Relaxed crystal structures

W6Ge (P4/mmm), relaxed in r2SCAN:
{"group": "P4/mmm", "cell": {"a": 3.217, "c": 21.171}, "sites": [["W", "1a", 0, 0, 0], ["W", "1d", 0.5, 0.5, 0.5], ["W", "2g", 0, 0, 0.1474], ["W", "2g", 0, 0, 0.2928], ["W", "2g", 0, 0, 0.4284], ["W", "2h", 0.5, 0.5, 0.0741], ["W", "2h", 0.5, 0.5, 0.2215], ["Ge", "2h", 0.5, 0.5, 0.3616]]}

W6Ge (C2/m), relaxed in r2SCAN:
{"group": "C2/m", "cell": {"a": 9.476, "b": 4.459, "c": 5.202, "beta": 95.44}, "sites": [["Ge", "2a", 0, 0, 0], ["W", "4i", 0.2901, 0, 0.1374], ["W", "4i", 0.5729, 0, 0.2906], ["W", "4i", 0.8578, 0, 0.4364]]}

W6Ge (P4/nmm), relaxed in r2SCAN:
{"group": "P4/nmm", "origin": 2, "cell": {"a": 3.192, "c": 21.568}, "sites": [["Ge", "2c", 0.25, 0.25, 0.0367], ["W", "2c", 0.75, 0.75, 0.098], ["W", "2c", 0.25, 0.25, 0.1721], ["W", "2c", 0.75, 0.75, 0.2447], ["W", "2c", 0.25, 0.25, 0.3168], ["W", "2c", 0.75, 0.75, 0.3906], ["W", "2c", 0.25, 0.25, 0.463]]}

W6Ge (P4/nmm), relaxed in r2SCAN:
{"group": "P4/nmm", "origin": 2, "cell": {"a": 3.193, "c": 107.62}, "sites": [["Ge", "2c", 0.25, 0.25, 0.0068], ["W", "2c", 0.75, 0.75, 0.0194], ["Ge", "2c", 0.25, 0.25, 0.032], ["Ge", "2c", 0.75, 0.75, 0.0457], ["W", "2c", 0.25, 0.25, 0.0581], ["Ge", "2c", 0.75, 0.75, 0.0709], ["Ge", "2c", 0.25, 0.25, 0.0851], ["W", "2c", 0.75, 0.75, 0.097], ["W", "2c", 0.25, 0.25, 0.1122], ["W", "2c", 0.75, 0.75, 0.1266], ["W", "2c", 0.25, 0.25, 0.1411], ["W", "2c", 0.75, 0.75, 0.1558], ["W", "2c", 0.25, 0.25, 0.1704], ["W", "2c", 0.75, 0.75, 0.1852], ["W", "2c", 0.25, 0.25, 0.1998], ["W", "2c", 0.75, 0.75, 0.2144], ["W", "2c", 0.25, 0.25, 0.2291], ["W", "2c", 0.75, 0.75, 0.2437], ["W", "2c", 0.25, 0.25, 0.2584], ["W", "2c", 0.75, 0.75, 0.273], ["W", "2c", 0.25, 0.25, 0.2877], ["W", "2c", 0.75, 0.75, 0.3023], ["W", "2c", 0.25, 0.25, 0.317], ["W", "2c", 0.75, 0.75, 0.3316], ["W", "2c", 0.25, 0.25, 0.3462], ["W", "2c", 0.75, 0.75, 0.3609], ["W", "2c", 0.25, 0.25, 0.3755], ["W", "2c", 0.75, 0.75, 0.3902], ["W", "2c", 0.25, 0.25, 0.4048], ["W", "2c", 0.75, 0.75, 0.4195], ["W", "2c", 0.25, 0.25, 0.4341], ["W", "2c", 0.75, 0.75, 0.4487], ["W", "2c", 0.25, 0.25, 0.4634], ["W", "2c", 0.75, 0.75, 0.478], ["W", "2c", 0.25, 0.25, 0.4927]]}

W6Ge (C2/m), relaxed in r2SCAN:
{"group": "C2/m", "cell": {"a": 4.469, "b": 3.184, "c": 32.672, "beta": 89.61}, "sites": [["Ge", "4i", 0.1918, 0, 0.0563], ["W", "4i", 0.7695, 0, 0.1237], ["W", "4i", 0.2659, 0, 0.1917], ["W", "4i", 0.7621, 0, 0.26], ["W", "4i", 0.2585, 0, 0.3287], ["W", "4i", 0.7551, 0, 0.3972], ["W", "4i", 0.2517, 0, 0.4658]]}

W6Ge (C2/m), no spin, relaxed in r2SCAN:
{"group": "C2/m", "cell": {"a": 4.469, "b": 3.182, "c": 32.581, "beta": 90.87}, "sites": [["Ge", "4i", 0.0957, 0, 0.0546], ["W", "4i", 0.7092, 0, 0.1226], ["W", "4i", 0.2162, 0, 0.1908], ["W", "4i", 0.7232, 0, 0.2593], ["W", "4i", 0.2306, 0, 0.3282], ["W", "4i", 0.7385, 0, 0.3969], ["W", "4i", 0.2462, 0, 0.4656]]}

W6Ge (Pmmm), relaxed in r2SCAN:
{"group": "Pmmm", "cell": {"a": 5.014, "b": 5.014, "c": 35.057}, "sites": [["Ge", "1a", 0, 0, 0], ["Ge", "2q", 0, 0, 0.1433], ["Ge", "2q", 0, 0, 0.2867], ["Ge", "2q", 0, 0, 0.4288], ["Ge", "1h", 0.5, 0.5, 0.5], ["W", "2t", 0.5, 0.5, 0.0717], ["W", "2t", 0.5, 0.5, 0.215], ["W", "2t", 0.5, 0.5, 0.3584], ["W", "2j", 0.2477, 0, 0.5], ["W", "4w", 0.2497, 0, 0.0717], ["W", "4w", 0.2499, 0, 0.215], ["W", "4w", 0.25, 0, 0.3586], ["W", "2o", 0.5, 0.2496, 0], ["W", "4v", 0.5, 0.2495, 0.1433], ["W", "4v", 0.5, 0.2495, 0.2867], ["W", "4v", 0.5, 0.2487, 0.43], ["W", "2r", 0, 0.5, 0.0357], ["W", "2r", 0, 0.5, 0.1074], ["W", "2r", 0, 0.5, 0.179], ["W", "2r", 0, 0.5, 0.2506], ["W", "2r", 0, 0.5, 0.3219], ["W", "2r", 0, 0.5, 0.3933], ["W", "2r", 0, 0.5, 0.4644]]}

W3Ge (Pm-3n), no spin, relaxed in r2SCAN:
{"group": "Pm-3n", "cell": {"a": 4.963}, "sites": [["Ge", "2a", 0, 0, 0], ["W", "6c", 0.25, 0, 0.5]]}

W6Ge (Cmcm), relaxed in r2SCAN:
{"group": "Cmcm", "cell": {"a": 3.179, "b": 45.22, "c": 3.177}, "sites": [["Ge", "4c", 0, 0.0272, 0.25], ["W", "4c", 0.5, 0.059, 0.75], ["W", "4c", 0, 0.0927, 0.25], ["W", "4c", 0.5, 0.1281, 0.75], ["W", "4c", 0, 0.1623, 0.25], ["W", "4c", 0.5, 0.1977, 0.75], ["W", "4c", 0, 0.2323, 0.25]]}

W6Ge (P21/m), relaxed in r2SCAN:
{"group": "P2_1/m", "cell": {"a": 2.766, "b": 4.466, "c": 18.052, "beta": 89.58}, "sites": [["Ge", "2e", 0.321, 0.25, 0.0412], ["W", "2e", 0.7189, 0.75, 0.1084], ["W", "2e", 1.0224, 0.25, 0.1785], ["W", "2e", 0.3558, 0.75, 0.2504], ["W", "2e", 0.6769, 0.25, 0.3205], ["W", "2e", 1.0084, 0.75, 0.3928], ["W", "2e", 0.3338, 0.25, 0.4639]]}

W6Ge (P4/nmm), relaxed in r2SCAN:
{"group": "P4/nmm", "origin": 2, "cell": {"a": 3.191, "c": 43.155}, "sites": [["W", "2c", 0.25, 0.25, 0.0179], ["W", "2c", 0.75, 0.75, 0.0548], ["Ge", "2c", 0.25, 0.25, 0.0856], ["Ge", "2c", 0.75, 0.75, 0.1223], ["W", "2c", 0.25, 0.25, 0.1527], ["W", "2c", 0.75, 0.75, 0.19], ["W", "2c", 0.25, 0.25, 0.2261], ["W", "2c", 0.75, 0.75, 0.2623], ["W", "2c", 0.25, 0.25, 0.2991], ["W", "2c", 0.75, 0.75, 0.3355], ["W", "2c", 0.25, 0.25, 0.3722], ["W", "2c", 0.75, 0.75, 0.4086], ["W", "2c", 0.25, 0.25, 0.4452], ["W", "2c", 0.75, 0.75, 0.4817]]}

W6Ge (P4/mmm), relaxed in r2SCAN:
{"group": "P4/mmm", "cell": {"a": 3.191, "c": 43.169}, "sites": [["W", "1a", 0, 0, 0], ["W", "2h", 0.5, 0.5, 0.037], ["Ge", "2g", 0, 0, 0.0672], ["Ge", "2h", 0.5, 0.5, 0.1039], ["W", "2g", 0, 0, 0.1347], ["W", "2h", 0.5, 0.5, 0.1717], ["W", "2g", 0, 0, 0.2079], ["W", "2h", 0.5, 0.5, 0.244], ["W", "2g", 0, 0, 0.2808], ["W", "2h", 0.5, 0.5, 0.3172], ["W", "2g", 0, 0, 0.3539], ["W", "2h", 0.5, 0.5, 0.3903], ["W", "2g", 0, 0, 0.4269], ["W", "2h", 0.5, 0.5, 0.4634], ["W", "1b", 0, 0, 0.5]]}

W6Ge (P4/nmm), relaxed in r2SCAN:
{"group": "P4/nmm", "origin": 2, "cell": {"a": 3.182, "c": 44.536}, "sites": [["Ge", "2c", 0.25, 0.25, 0.0234], ["Ge", "2c", 0.75, 0.75, 0.062], ["W", "2c", 0.25, 0.25, 0.0929], ["W", "2c", 0.75, 0.75, 0.1277], ["W", "2c", 0.25, 0.25, 0.1633], ["W", "2c", 0.75, 0.75, 0.1983], ["W", "2c", 0.25, 0.25, 0.234], ["W", "2c", 0.75, 0.75, 0.2694], ["W", "2c", 0.25, 0.25, 0.305], ["W", "2c", 0.75, 0.75, 0.3404], ["W", "2c", 0.25, 0.25, 0.3758], ["W", "2c", 0.75, 0.75, 0.4113], ["W", "2c", 0.25, 0.25, 0.4468], ["W", "2c", 0.75, 0.75, 0.4823]]}
